Relaxed point defects in Cu2InGaS4 (I-4)

Each is one defect in a periodic cell, named by the atoms that it adds and removes. Nearby atoms may have rearranged, and its site needn't be the most stable one. Unless it was free, the lattice is the bulk crystal's, which may come from another functional.

One S vacancy (Cu12Ga6In6S23, charge +2), loosely relaxed in r2SCAN:
47
Lattice="2.7081 -8.1242 -5.4199 2.7081 8.1242 -5.4199 8.1242 -2.7081 5.4199" pbc="T T T"
Cu 5.405 -2.829 -8.123
Ga 8.502 -0.419 -7.776
Cu 5.082 3.065 -7.778
S 3.976 1.383 -6.862
S 3.845 -3.936 -6.834
S 6.812 -1.512 -6.827
In 5.812 -4.891 -5.868
Cu 8.071 -2.83 -5.371
In 5.424 0.02 -5.404
In 5.351 5.38 -5.442
In 10.88 0.011 -5.317
S 12.307 -3.991 -3.97
S 9.399 -1.482 -4.021
S 3.99 -1.41 -3.99
S 6.921 1.398 -4.028
S 4.006 3.92 -3.995
S 6.83 -4.037 -3.862
Ga 5.508 2.653 -2.777
Cu 8.176 -5.487 -2.669
Ga 5.377 -2.671 -2.689
Ga 10.811 -2.742 -2.728
Cu 2.714 0.047 -2.737
Cu 8.161 -0.04 -2.71
Cu 8.068 5.453 -2.722
S 9.511 -9.498 -1.457
S 4.162 1.295 -1.463
S 9.577 1.281 -1.451
S 6.699 -6.738 -1.406
S 4.159 -4.15 -1.412
S 9.535 -4.126 -1.424
S 6.676 -1.258 -1.434
S 1.29 -1.24 -1.449
S 6.685 4.112 -1.434
Cu 10.464 5.12 -0.317
Cu 5.444 -5.424 -0.007
Cu 10.803 -5.318 0.033
In 8.108 -2.68 -0.005
Cu 10.852 0 -0.042
Cu 5.449 0.056 -0.037
In 8.158 2.696 -0.004
S 4.146 -1.265 1.316
S 9.544 -6.593 1.434
S 6.662 -4.113 1.412
S 9.564 -1.249 1.399
S 6.704 1.274 1.404
Ga 8.081 -5.355 2.709
Ga 8.122 -0.017 2.659

One S vacancy (Cu12Ga6In6S23, charge -2), relaxed in r2SCAN:
47
Lattice="2.7081 -8.1242 -5.4199 2.7081 8.1242 -5.4199 8.1242 -2.7081 5.4199" pbc="T T T"
Cu 5.483 -2.653 -8.111
Cu 5.29 2.887 -7.856
S 4.023 -3.97 -6.924
S 6.916 -1.48 -6.764
S 4.021 1.369 -6.807
Cu 2.746 -2.76 -5.478
In 5.482 -0.106 -5.387
In 10.834 -0.029 -5.422
Cu 2.764 2.725 -5.421
In 4.713 -6.066 -5.311
Cu 8.035 -2.915 -5.346
S 6.633 -4.215 -4.093
S 12.399 -3.854 -4.064
S 3.986 -1.491 -3.991
S 9.402 -1.51 -4.007
S 6.852 1.44 -3.99
S 4.044 4.006 -4.011
Cu 8.109 -5.389 -2.766
Ga 5.466 -2.819 -2.787
Ga 5.025 -7.662 -2.696
Ga 10.881 -2.714 -2.731
Cu 2.781 0.037 -2.73
Cu 8.142 -0.018 -2.727
Ga 5.397 2.685 -2.668
S 9.548 -9.499 -1.527
S 9.592 -4.143 -1.47
S 6.685 -1.328 -1.47
S 4.199 -4.139 -1.354
S 1.337 -1.287 -1.443
S 4.129 1.324 -1.411
S 9.604 1.284 -1.449
S 6.726 4.145 -1.441
S 6.821 -6.643 -1.333
Cu 5.385 -0.023 -0.055
In 8.155 -2.705 -0.036
In 8.208 2.771 -0.011
Cu 5.5 -5.436 0.058
In 2.82 -2.629 0.074
S 6.726 1.307 1.322
S 9.608 -6.719 1.437
S 9.569 -1.257 1.393
S 6.748 -4.109 1.457
S 4.08 -1.117 1.467
Cu 5.341 -2.634 2.634
Ga 8.185 -5.41 2.701
Ga 8.147 0.102 2.66
Cu 8.207 -2.577 5.247

One S vacancy (Cu12Ga6In6S23, charge +1, atomic moments summing to 0.6 μB), loosely relaxed in r2SCAN:
47
Lattice="2.7081 -8.1242 -5.4199 2.7081 8.1242 -5.4199 8.1242 -2.7081 5.4199" pbc="T T T"
Cu 5.456 -2.812 -8.041
Cu 5.118 3.02 -7.803
S 3.831 -3.946 -6.828
S 6.887 -1.494 -6.819
S 3.999 1.373 -6.83
In 5.885 -4.802 -5.919
Cu 8.091 -2.871 -5.389
In 5.457 -0.062 -5.427
In 10.776 -0.005 -5.419
Cu 2.734 2.705 -5.445
In 5.423 5.428 -5.384
S 12.319 -4.016 -3.952
S 9.41 -1.512 -4.013
S 3.98 -1.418 -3.967
S 6.917 1.385 -4.046
S 4.021 3.926 -3.991
S 6.835 -4.024 -3.844
Ga 5.301 -8.049 -2.815
Ga 5.519 2.637 -2.783
Ga 5.373 -2.679 -2.668
Ga 10.846 -2.73 -2.714
Cu 8.155 -0.056 -2.72
Cu 2.714 0.051 -2.704
Cu 8.186 -5.481 -2.644
S 9.536 -9.521 -1.432
S 6.684 -6.707 -1.443
S 4.152 -4.15 -1.39
S 9.556 -4.116 -1.413
S 1.295 -1.282 -1.442
S 6.672 -1.255 -1.419
S 4.176 1.301 -1.444
S 9.58 1.26 -1.449
S 6.716 4.088 -1.433
Cu 10.512 5.116 -0.269
Cu 5.481 -5.431 -0.013
In 8.106 -2.687 0
Cu 5.398 0 0.018
In 8.169 2.675 0.01
Cu 10.786 -5.346 0.067
S 9.52 -6.676 1.408
S 6.684 -4.127 1.425
S 4.137 -1.267 1.429
S 9.563 -1.257 1.41
S 6.703 1.264 1.411
Ga 8.105 -5.401 2.697
Cu 5.406 -2.697 2.705
Ga 8.115 -0.031 2.672

One S vacancy (Cu12Ga6In6S23, charge -1, atomic moments summing to 0.7 μB), relaxed in r2SCAN:
47
Lattice="2.7081 -8.1242 -5.4199 2.7081 8.1242 -5.4199 8.1242 -2.7081 5.4199" pbc="T T T"
Cu 5.458 -2.7 -8.072
Cu 5.185 2.997 -7.863
S 4.04 -4.033 -6.841
S 6.92 -1.415 -6.843
S 4.012 1.398 -6.836
Cu 2.75 -2.726 -5.496
Cu 8.04 -2.843 -5.377
In 5.483 -0.051 -5.409
In 10.801 -0.01 -5.432
Cu 2.741 2.723 -5.428
Cu 8.176 2.671 -5.39
In 4.838 -5.997 -5.146
S 6.657 -4.152 -4.103
S 12.378 -3.896 -4.02
S 3.992 -1.454 -4.017
S 9.391 -1.486 -4.012
S 6.835 1.457 -3.973
S 4.014 3.992 -3.997
Ga 5.295 -7.926 -2.858
Cu 8.095 -5.379 -2.778
Ga 5.452 -2.773 -2.795
Ga 10.863 -2.706 -2.737
Cu 2.781 0.041 -2.723
Cu 8.141 0.001 -2.726
Ga 5.369 2.688 -2.643
S 9.576 -9.497 -1.466
S 9.578 -4.138 -1.48
S 6.688 -1.314 -1.476
S 6.744 -6.674 -1.417
S 4.188 -4.148 -1.402
S 1.344 -1.273 -1.425
S 4.102 1.319 -1.366
S 9.593 1.301 -1.445
S 6.713 4.14 -1.426
Cu 5.421 -0.003 -0.052
In 8.151 -2.694 -0.038
In 8.187 2.758 0.005
In 2.786 -2.692 0.052
S 9.557 -6.657 1.39
S 6.73 -4.122 1.424
S 9.567 -1.261 1.401
S 4.181 -1.235 1.43
S 6.728 1.298 1.365
Ga 8.156 -5.379 2.709
Cu 5.42 -2.691 2.693
Ga 8.165 0.085 2.683
Cu 8.173 -2.637 5.299

One Ga vacancy (Cu12Ga5In6S24, charge -3), loosely relaxed in r2SCAN:
47
Lattice="2.7081 -8.1242 -5.4199 2.7081 8.1242 -5.4199 8.1242 -2.7081 5.4199" pbc="T T T"
Cu 5.45 -2.741 -8.183
Ga 8.111 -0.037 -8.142
Cu 5.408 2.708 -8.097
S 3.998 -3.995 -6.82
S 6.829 -1.416 -6.839
S 3.97 1.417 -6.81
In 5.519 -5.527 -5.513
Cu 2.708 -2.719 -5.418
Cu 8.163 -2.721 -5.448
In 10.814 -0.024 -5.422
Cu 8.109 2.632 -5.408
Cu 2.722 2.79 -5.392
Cu 2.719 8.109 -5.417
In 5.528 0.098 -5.32
In 5.308 5.319 -5.308
S 3.992 -6.842 -3.986
S 6.819 -3.972 -4.012
S 12.255 -3.987 -3.988
S 3.993 -1.433 -4.021
S 9.414 -1.445 -3.97
S 6.846 1.488 -3.943
S 3.995 3.923 -3.933
Cu 8.142 -5.415 -2.754
Cu 8.094 0.026 -2.774
Ga 5.386 -2.715 -2.719
Ga 10.869 -2.703 -2.708
Ga 10.797 2.703 -2.686
Cu 2.74 0.016 -2.642
Cu 8.103 5.406 -2.638
S 6.709 -6.711 -1.461
S 4.196 1.289 -1.489
S 6.646 4.149 -1.465
S 9.59 -9.526 -1.433
S 4.139 -4.121 -1.403
S 9.56 -4.131 -1.431
S 1.275 -1.307 -1.437
S 6.683 -1.297 -1.433
S 9.527 1.286 -1.423
In 8.033 2.817 -0.096
In 8.11 -2.7 0.007
Cu 5.344 0.01 -0.038
S 9.529 -6.69 1.427
S 6.692 -4.15 1.413
S 4.126 -1.287 1.42
S 9.554 -1.275 1.416
S 6.722 1.254 1.388
Ga 8.157 0.037 2.698

One Ga vacancy (Cu12Ga5In6S24, charge -2, atomic moments summing to 0.9 μB), loosely relaxed in r2SCAN:
47
Lattice="2.7081 -8.1242 -5.4199 2.7081 8.1242 -5.4199 8.1242 -2.7081 5.4199" pbc="T T T"
Cu 5.44 -2.725 -8.173
Ga 8.103 -0.024 -8.14
Cu 5.414 2.709 -8.099
S 4.004 -3.996 -6.817
S 6.828 -1.416 -6.829
S 3.976 1.413 -6.816
In 5.519 -5.536 -5.508
Cu 2.711 -2.719 -5.416
Cu 8.163 -2.711 -5.448
In 10.827 -0.015 -5.432
Cu 8.115 2.626 -5.419
Cu 2.711 2.778 -5.411
In 5.507 0.091 -5.31
In 5.324 5.329 -5.32
S 3.987 -6.842 -3.989
S 6.821 -3.976 -4.014
S 12.257 -3.986 -3.991
S 3.989 -1.437 -4.014
S 9.418 -1.445 -3.976
S 3.941 3.936 -3.96
S 6.875 1.484 -3.949
Cu 8.144 -5.416 -2.758
Cu 8.107 0.021 -2.762
Ga 5.39 -2.721 -2.721
Ga 10.864 -2.716 -2.696
Ga 10.813 2.708 -2.692
Cu 2.745 0.022 -2.636
Cu 8.106 5.404 -2.643
S 6.709 -6.707 -1.461
S 4.202 1.288 -1.494
S 6.65 4.163 -1.462
S 9.591 -9.528 -1.437
S 4.144 -4.127 -1.398
S 9.559 -4.139 -1.43
S 1.28 -1.306 -1.431
S 6.679 -1.295 -1.434
S 9.527 1.289 -1.421
In 8.022 2.815 -0.084
In 8.111 -2.706 0.006
Cu 0.01 -0.013 -0.001
Cu 5.342 0.007 -0.035
S 9.534 -6.692 1.431
S 6.69 -4.151 1.42
S 4.114 -1.283 1.426
S 9.546 -1.281 1.421
S 6.721 1.254 1.389
Ga 8.155 0.041 2.704

One In vacancy (Cu12Ga6In5S24, charge -3), loosely relaxed in r2SCAN:
47
Lattice="2.7081 -8.1242 -5.4199 2.7081 8.1242 -5.4199 8.1242 -2.7081 5.4199" pbc="T T T"
Cu 5.502 -2.654 -8.076
Ga 8.039 -0.091 -8.061
Cu 5.365 2.663 -8.088
S 3.984 -3.983 -6.847
S 6.768 -1.315 -6.763
S 4.063 1.343 -6.776
Cu 8.054 -2.658 -5.494
Cu 2.768 2.652 -5.476
In 5.446 -5.411 -5.421
Cu 2.764 -2.647 -5.365
In 10.781 0.007 -5.393
Cu 8.068 2.637 -5.386
In 5.419 5.369 -5.421
S 4.091 -1.35 -4.091
S 6.757 1.349 -4.082
S 4.006 -6.85 -4.013
S 6.839 -3.959 -3.993
S 12.255 -3.987 -3.993
S 9.396 -1.471 -4.002
S 3.984 3.967 -3.989
Ga 5.32 -2.627 -2.793
Cu 2.766 -0.07 -2.771
Cu 8.087 0.054 -2.773
Ga 5.502 2.627 -2.816
Cu 8.127 -5.407 -2.719
Ga 10.831 2.698 -2.713
Cu 8.104 5.408 -2.716
Ga 10.912 -2.609 -2.639
S 6.688 -6.709 -1.456
S 9.545 -9.533 -1.427
S 4.159 -4.136 -1.443
S 9.576 -4.131 -1.441
S 1.278 -1.291 -1.433
S 6.702 -1.296 -1.434
S 4.149 1.29 -1.442
S 9.561 1.28 -1.427
S 6.659 4.131 -1.432
In 8.128 -2.723 -0.02
Cu 5.423 -0.006 -0.023
In 8.131 2.743 -0.023
Cu 10.828 5.408 0.002
S 9.549 -6.676 1.408
S 6.692 -4.165 1.413
S 4.122 -1.266 1.405
S 9.55 -1.274 1.419
S 6.719 1.266 1.407
Ga 8.146 0.004 2.712

One In vacancy (Cu12Ga6In5S24, charge -2, atomic moments summing to 0.9 μB), relaxed in r2SCAN:
47
Lattice="2.7081 -8.1242 -5.4199 2.7081 8.1242 -5.4199 8.1242 -2.7081 5.4199" pbc="T T T"
Cu 5.491 -2.671 -8.095
Ga 8.043 -0.076 -8.068
Cu 5.366 2.666 -8.091
S 3.978 -3.987 -6.844
S 6.767 -1.36 -6.789
S 4.071 1.361 -6.783
Cu 8.065 -2.654 -5.491
Cu 2.769 2.651 -5.48
In 5.444 -5.408 -5.415
Cu 2.78 -2.635 -5.354
In 10.795 0.01 -5.41
Cu 8.064 2.636 -5.384
In 5.423 5.377 -5.42
S 4.105 -1.337 -4.095
S 6.745 1.355 -4.084
S 4.001 -6.851 -4.011
S 6.839 -3.954 -3.991
S 12.252 -3.977 -3.999
S 9.406 -1.456 -3.997
S 3.982 3.958 -3.987
Ga 5.325 -2.624 -2.789
Cu 2.774 -0.069 -2.768
Cu 8.079 0.064 -2.777
Ga 5.491 2.616 -2.793
Cu 8.125 -5.405 -2.716
Cu 8.107 5.402 -2.719
Ga 10.904 -2.619 -2.638
S 9.549 -9.54 -1.433
S 6.678 -6.707 -1.45
S 4.159 -4.135 -1.438
S 9.579 -4.129 -1.438
S 1.283 -1.292 -1.435
S 6.693 -1.286 -1.434
S 4.142 1.285 -1.432
S 9.565 1.269 -1.431
S 6.658 4.135 -1.427
In 8.119 -2.722 -0.023
Cu 0.002 -0.005 -0.004
Cu 5.415 -0.01 -0.011
In 8.124 2.733 -0.014
S 9.567 -6.681 1.403
S 6.692 -4.171 1.414
S 4.116 -1.267 1.419
S 9.547 -1.277 1.419
S 6.708 1.266 1.411
Ga 8.137 -5.426 2.7
Ga 8.139 0.003 2.709

One interstitial S atom (Cu12Ga6In6S25, charge -2), loosely relaxed in r2SCAN:
49
Lattice="2.7081 -8.1242 -5.4199 2.7081 8.1242 -5.4199 8.1242 -2.7081 5.4199" pbc="T T T"
Cu 5.456 -2.678 -8.174
Cu 5.353 2.616 -8.08
S 3.906 1.257 -6.94
S 3.954 -3.828 -6.799
S 6.882 -1.414 -6.842
In 5.425 -5.308 -5.464
In 5.394 0.025 -5.451
Cu 2.768 2.59 -5.46
Cu 8.132 -2.725 -5.438
In 10.855 -0.068 -5.358
In 5.416 5.385 -5.397
S 12.55 -3.897 -4.152
S 3.961 -1.445 -4.062
S 4.082 -6.772 -3.989
S 6.789 -3.934 -3.996
S 9.433 -1.527 -3.993
S 6.867 1.445 -4.02
S 4.014 3.938 -3.997
S 9.761 -5.216 -3.363
Ga 10.685 -3.163 -2.811
Ga 5.309 -2.746 -2.802
Cu 8.156 -0.052 -2.76
Ga 5.433 -8.089 -2.689
Ga 5.499 2.743 -2.708
Cu 2.954 -0.084 -2.573
Cu 7.861 -5.029 -2.223
S 6.545 -1.32 -1.652
S 9.636 1.246 -1.478
S 9.657 -9.481 -1.406
S 4.108 -4.175 -1.435
S 1.367 -1.297 -1.447
S 4.231 1.388 -1.354
S 6.746 4.149 -1.432
S 6.693 -6.72 -1.337
S 9.309 -3.771 -0.926
Cu 5.201 -0.167 -0.128
Cu 0.207 0.122 -0.083
Cu 5.452 -5.331 0.033
Cu 10.67 -5.327 0.019
In 8.242 2.668 0.01
In 7.975 -2.161 0.32
S 7.206 0.227 0.83
S 9.566 -6.712 1.445
S 6.706 -4.074 1.475
S 4.103 -1.292 1.464
S 9.909 -1.271 1.707
Ga 8.151 -5.387 2.684
Ga 8.318 0.034 2.75
Cu 5.465 -2.643 2.778

One interstitial S atom (Cu12Ga6In6S25, charge -1, atomic moments summing to 0.8 μB), loosely relaxed in r2SCAN:
49
Lattice="2.7081 -8.1242 -5.4199 2.7081 8.1242 -5.4199 8.1242 -2.7081 5.4199" pbc="T T T"
Cu 5.464 -2.688 -8.174
Cu 5.363 2.63 -8.085
S 3.921 1.268 -6.933
S 3.972 -3.853 -6.793
S 6.882 -1.421 -6.849
Cu 2.745 2.599 -5.476
In 5.419 -5.347 -5.449
Cu 8.13 -2.72 -5.435
In 5.412 0.02 -5.449
In 5.414 5.383 -5.395
In 10.869 -0.069 -5.348
S 12.509 -3.946 -4.152
S 3.985 -1.45 -4.052
S 4.056 -6.799 -3.988
S 6.791 -3.937 -4
S 9.435 -1.529 -3.991
S 6.875 1.445 -4.022
S 4.001 3.927 -4.013
S 9.752 -5.17 -3.279
Ga 10.733 -3.091 -2.783
Ga 5.319 -2.749 -2.777
Cu 8.174 -0.037 -2.763
Ga 5.43 -8.104 -2.701
Ga 5.479 2.73 -2.728
Cu 2.931 -0.077 -2.612
Cu 7.858 -4.992 -2.207
S 6.572 -1.304 -1.632
S 1.372 -1.297 -1.452
S 9.641 1.259 -1.495
S 9.648 -9.5 -1.408
S 4.116 -4.174 -1.427
S 4.211 1.365 -1.375
S 6.718 4.143 -1.436
S 6.698 -6.737 -1.344
S 9.337 -3.784 -0.917
Cu 5.24 -0.154 -0.119
Cu 0.184 0.077 -0.072
Cu 5.47 -5.345 0.027
Cu 10.701 -5.334 0.022
In 8.202 2.678 -0.031
In 7.93 -2.163 0.308
S 7.208 0.363 0.856
S 9.573 -6.707 1.444
S 6.701 -4.071 1.467
S 4.119 -1.29 1.456
S 9.864 -1.3 1.653
Ga 8.16 -5.379 2.68
Cu 5.456 -2.652 2.776
Ga 8.32 0.012 2.769

One interstitial Ga atom (Cu12Ga7In6S24, charge +3), loosely relaxed in r2SCAN:
49
Lattice="2.7081 -8.1242 -5.4199 2.7081 8.1242 -5.4199 8.1242 -2.7081 5.4199" pbc="T T T"
Cu 5.479 -2.676 -8.116
Cu 5.438 2.707 -8.081
S 4.078 -3.999 -6.84
S 6.863 -1.374 -6.843
S 3.966 1.505 -6.778
Cu 2.733 -8.064 -5.394
In 5.47 -5.476 -5.41
Cu 2.769 -2.777 -5.432
Cu 8.113 -2.611 -5.395
In 5.446 0.04 -5.422
In 10.803 0.029 -5.377
Cu 8.136 2.655 -5.421
S 4.006 -6.821 -3.975
S 6.863 -3.952 -4.041
S 3.983 -1.439 -4.047
S 6.866 1.434 -3.956
S 3.987 4 -4.003
S 12.352 -3.869 -3.895
S 9.397 -1.404 -3.935
Ga 5.304 -2.822 -2.838
Ga 5.424 -8.102 -2.716
Cu 8.046 -5.314 -2.652
Ga 10.872 -2.614 -2.667
Ga 5.423 2.736 -2.742
Cu 2.811 -0.098 -2.624
Cu 8.142 0.04 -2.6
S 9.682 -4.241 -1.51
S 4.192 1.274 -1.462
S 6.61 4.253 -1.469
S 9.515 -9.568 -1.375
S 6.726 -6.686 -1.446
S 4.163 -4.145 -1.396
S 6.716 -1.438 -1.398
S 1.275 -1.229 -1.404
S 9.537 1.475 -1.341
In 8.086 -3.128 -0.083
Ga 8.136 -0.019 -0.104
In 2.729 -2.685 0.007
Cu 5.436 -0.007 -0.024
Cu 10.767 0.041 0.042
In 8.136 3.139 0.018
S 9.6 -6.694 1.429
S 9.404 -1.343 1.37
S 4.155 -1.233 1.413
S 6.853 1.279 1.352
S 6.638 -4.218 1.501
Ga 8.26 -5.346 2.645
Cu 5.406 -2.672 2.695
Ga 8.135 -0.017 2.936

One interstitial Ga atom (Cu12Ga7In6S24, charge +1), loosely relaxed in r2SCAN:
49
Lattice="2.7081 -8.1242 -5.4199 2.7081 8.1242 -5.4199 8.1242 -2.7081 5.4199" pbc="T T T"
Cu 5.423 -2.672 -8.089
Ga 7.983 0.118 -8.056
Cu 5.4 2.736 -8.072
S 3.992 -3.945 -6.822
S 6.84 -1.397 -6.807
S 3.975 1.441 -6.816
Cu 8.113 2.658 -5.452
In 5.387 -5.419 -5.392
Cu 8.113 -2.68 -5.403
In 5.375 0.005 -5.375
In 10.786 0.031 -5.369
Cu 2.746 2.713 -5.374
Cu 2.728 8.043 -5.362
S 3.891 -6.79 -3.973
S 6.833 -3.968 -4.013
S 3.943 -1.453 -3.998
S 9.398 -1.445 -3.986
S 6.83 1.47 -4.006
S 3.983 4.049 -3.994
S 12.247 -3.976 -3.95
Ga 5.396 -2.697 -2.75
Cu 8.154 0.062 -2.759
Ga 5.429 2.782 -2.762
Cu 8.112 -5.352 -2.704
Ga 10.826 -2.685 -2.678
Cu 2.702 -0.014 -2.712
Ga 10.893 2.587 -2.676
Cu 8.59 4.938 -2.263
S 6.709 -1.249 -1.559
S 1.237 -1.29 -1.458
S 4.107 1.388 -1.523
S 6.705 -6.683 -1.447
S 4.176 -4.119 -1.41
S 9.54 -4.107 -1.409
S 9.568 1.237 -1.382
S 6.68 4.163 -1.39
S 9.634 -9.502 -1.294
Cu 5.568 0.276 -0.279
In 2.666 -2.728 -0.066
Cu 10.8 -5.408 -0.013
In 8.117 -2.679 0.027
In 8.163 2.722 0.008
S 3.798 -0.91 1.159
S 9.597 -6.72 1.427
S 6.781 -4.364 1.42
Ga 6.052 -1.449 1.437
S 9.608 -1.257 1.443
S 6.702 1.321 1.46
Ga 8.217 0.026 2.734

One interstitial Ga atom (Cu12Ga7In6S24, charge +2, atomic moments summing to 0.8 μB), loosely relaxed in r2SCAN:
49
Lattice="2.7081 -8.1242 -5.4199 2.7081 8.1242 -5.4199 8.1242 -2.7081 5.4199" pbc="T T T"
Cu 5.441 -2.661 -8.108
Ga 7.971 0.12 -8.056
Cu 5.385 2.74 -8.089
S 4.031 -3.929 -6.806
S 6.845 -1.399 -6.809
S 3.976 1.437 -6.822
In 5.335 5.369 -5.511
In 5.419 -5.419 -5.383
Cu 2.702 -2.708 -5.404
Cu 8.117 -2.677 -5.405
In 5.383 0.004 -5.38
In 10.739 0.048 -5.355
Cu 2.733 2.709 -5.39
Cu 8.088 2.666 -5.448
Cu 2.702 8.08 -5.406
S 3.887 -6.79 -3.998
S 6.85 -3.963 -3.998
S 12.263 -3.977 -3.976
S 9.388 -1.453 -3.969
S 3.961 -1.446 -3.983
S 6.841 1.45 -3.988
S 3.979 4.023 -3.99
Ga 5.444 2.773 -2.758
Cu 8.117 -5.365 -2.696
Ga 5.393 -2.717 -2.744
Ga 10.852 -2.691 -2.697
Cu 2.712 0.009 -2.715
Cu 8.138 0.031 -2.721
Ga 10.864 2.635 -2.696
Cu 8.569 4.978 -2.281
S 1.231 -1.269 -1.474
S 6.714 -1.29 -1.485
S 4.135 1.374 -1.504
S 6.684 -6.67 -1.45
S 4.152 -4.132 -1.424
S 9.594 -4.15 -1.435
S 9.568 1.258 -1.399
S 6.688 4.159 -1.38
S 9.606 -9.457 -1.339
Cu 5.532 0.202 -0.213
In 8.204 -2.727 -0.024
In 8.158 2.71 0.012
S 3.807 -0.97 1.182
S 9.562 -6.7 1.418
S 6.74 -4.28 1.37
S 9.587 -1.255 1.438
Ga 6.044 -1.422 1.493
S 6.704 1.302 1.481
Ga 8.262 0.074 2.746

One interstitial In atom (Cu12Ga6In7S24, charge +3), loosely relaxed in r2SCAN:
49
Lattice="2.7081 -8.1242 -5.4199 2.7081 8.1242 -5.4199 8.1242 -2.7081 5.4199" pbc="T T T"
Cu 5.485 -0.103 -10.707
Cu 6.007 -1.954 -8.741
Cu 5.403 2.712 -8.075
S 6.896 -1.311 -6.812
S 3.913 1.472 -6.809
S 3.701 -4.265 -6.646
Cu 8.047 -2.68 -5.386
In 5.369 0.039 -5.395
In 5.47 -5.496 -5.338
In 10.762 0.027 -5.308
S 4.103 4.075 -4.154
S 12.076 -3.988 -4.069
S 6.882 -4.016 -3.99
S 4.008 -1.468 -4.005
S 9.324 -1.446 -3.952
S 6.839 1.476 -4.017
S 3.98 -6.862 -3.918
Ga 5.371 2.69 -2.769
Cu 8.032 5.403 -2.772
Cu 8.205 -5.439 -2.721
Ga 5.458 -2.725 -2.739
Cu 2.75 -0.047 -2.704
Cu 8.058 0.028 -2.707
Ga 5.499 -8.025 -2.645
Ga 10.726 -2.648 -2.618
S 4.192 -4.146 -1.457
S 4.147 1.286 -1.456
S 6.48 4.256 -1.54
S 6.767 -6.628 -1.387
S 9.567 -4.159 -1.39
S 6.675 -1.273 -1.423
S 1.265 -1.24 -1.425
S 9.478 1.336 -1.438
S 9.355 -9.79 -1.216
In 7.838 2.778 -0.28
In 2.918 -2.535 -0.152
Cu 5.433 -5.39 -0.001
In 8.06 -2.76 -0.038
Cu 10.68 0.011 -0.013
Cu 5.496 0.102 -0.006
Cu 10.764 -5.398 0.092
S 4.194 -1.151 1.429
S 9.536 -6.692 1.494
S 6.669 -4.14 1.456
S 9.498 -1.334 1.508
S 6.815 1.231 1.49
In 9.689 1.565 1.858
Ga 8.13 -5.378 2.708
Ga 7.868 -0.387 2.898

One interstitial In atom (Cu12Ga6In7S24, charge +1), relaxed in r2SCAN:
49
Lattice="2.7081 -8.1242 -5.4199 2.7081 8.1242 -5.4199 8.1242 -2.7081 5.4199" pbc="T T T"
Cu 5.469 -0.734 -8.533
Cu 5.412 2.645 -8.107
S 6.814 -1.419 -6.896
S 3.933 1.377 -6.861
S 3.829 -4.234 -6.659
Cu 8.103 -2.834 -5.451
In 5.517 -5.521 -5.408
In 10.859 -0.19 -5.356
In 5.342 -0.031 -5.366
Cu 8.17 2.628 -5.434
S 11.809 -3.237 -4.399
S 4.27 3.662 -4.161
S 6.852 -4.037 -3.985
S 3.963 -1.529 -3.994
S 9.143 -1.377 -4.019
S 6.871 1.361 -4.039
S 4.083 -6.904 -3.923
In 2.157 4.858 -3.401
Ga 5.567 -8.161 -2.656
Cu 8.118 -5.47 -2.692
Ga 5.409 -2.785 -2.714
Ga 10.544 -2.569 -2.663
Cu 2.663 -0.078 -2.747
Cu 7.966 -0.036 -2.655
Ga 10.805 2.591 -2.716
Cu 8.11 5.289 -2.69
Ga 5.542 2.543 -2.636
S 4.135 1.162 -1.462
S 9.497 1.191 -1.484
S 6.781 -6.773 -1.36
S 4.187 -4.237 -1.44
S 9.535 -4.182 -1.417
S 1.281 -1.397 -1.435
S 6.637 -1.369 -1.388
S 6.702 4.027 -1.389
Cu 10.762 -0.058 -0.053
Cu 0.224 0.099 -0.141
Cu 10.762 -5.452 0.034
In 2.809 -2.754 -0.048
In 8.082 -2.788 0.032
Cu 5.38 -0.072 0.012
In 8.215 2.648 0.1
S 9.541 -6.782 1.437
S 6.69 -4.244 1.44
S 9.528 -1.314 1.411
S 6.618 1.235 1.397
S 4.173 -1.363 1.454
Ga 8.014 -0.077 2.638
S 6.85 -1.501 3.904

One interstitial In atom (Cu12Ga6In7S24, charge +2, atomic moments summing to 0.7 μB), loosely relaxed in r2SCAN:
49
Lattice="2.7081 -8.1242 -5.4199 2.7081 8.1242 -5.4199 8.1242 -2.7081 5.4199" pbc="T T T"
Cu 5.571 -0.815 -8.542
Cu 5.41 2.659 -8.099
S 6.868 -1.409 -6.861
S 3.931 1.358 -6.881
S 3.807 -4.191 -6.681
In 5.495 -5.515 -5.409
Cu 8.105 -2.841 -5.438
In 10.829 -0.059 -5.366
In 5.354 -0.021 -5.362
Cu 8.131 2.663 -5.417
S 11.867 -3.597 -4.337
S 4.255 3.681 -4.224
S 6.842 -4.035 -4.003
S 3.969 -1.51 -3.993
S 9.236 -1.421 -4.043
S 6.89 1.351 -4.023
S 4.047 -6.901 -3.919
In 2.248 4.809 -3.315
Ga 5.575 -8.127 -2.657
Cu 8.12 -5.441 -2.711
Ga 5.421 -2.767 -2.723
Ga 10.596 -2.629 -2.68
Cu 2.672 -0.082 -2.731
Cu 8.053 -0.058 -2.68
Ga 5.497 2.536 -2.688
Ga 10.82 2.649 -2.709
Cu 8.102 5.316 -2.704
S 4.184 -4.205 -1.452
S 4.131 1.176 -1.457
S 9.535 1.2 -1.464
S 6.64 4.056 -1.46
S 9.494 -9.632 -1.434
S 6.752 -6.697 -1.375
S 9.529 -4.178 -1.419
S 1.269 -1.35 -1.412
S 6.662 -1.348 -1.41
In 2.827 -2.703 -0.065
Cu 0.144 0.092 -0.093
In 8.031 2.56 -0.076
In 8.069 -2.784 0.024
Cu 5.407 -0.056 -0.002
Cu 10.733 -0.087 -0.029
Cu 10.756 -5.426 0.05
S 6.676 -4.223 1.449
S 9.513 -1.326 1.443
S 6.641 1.219 1.439
S 9.551 -6.744 1.461
S 4.18 -1.324 1.452
Ga 7.999 -0.134 2.69
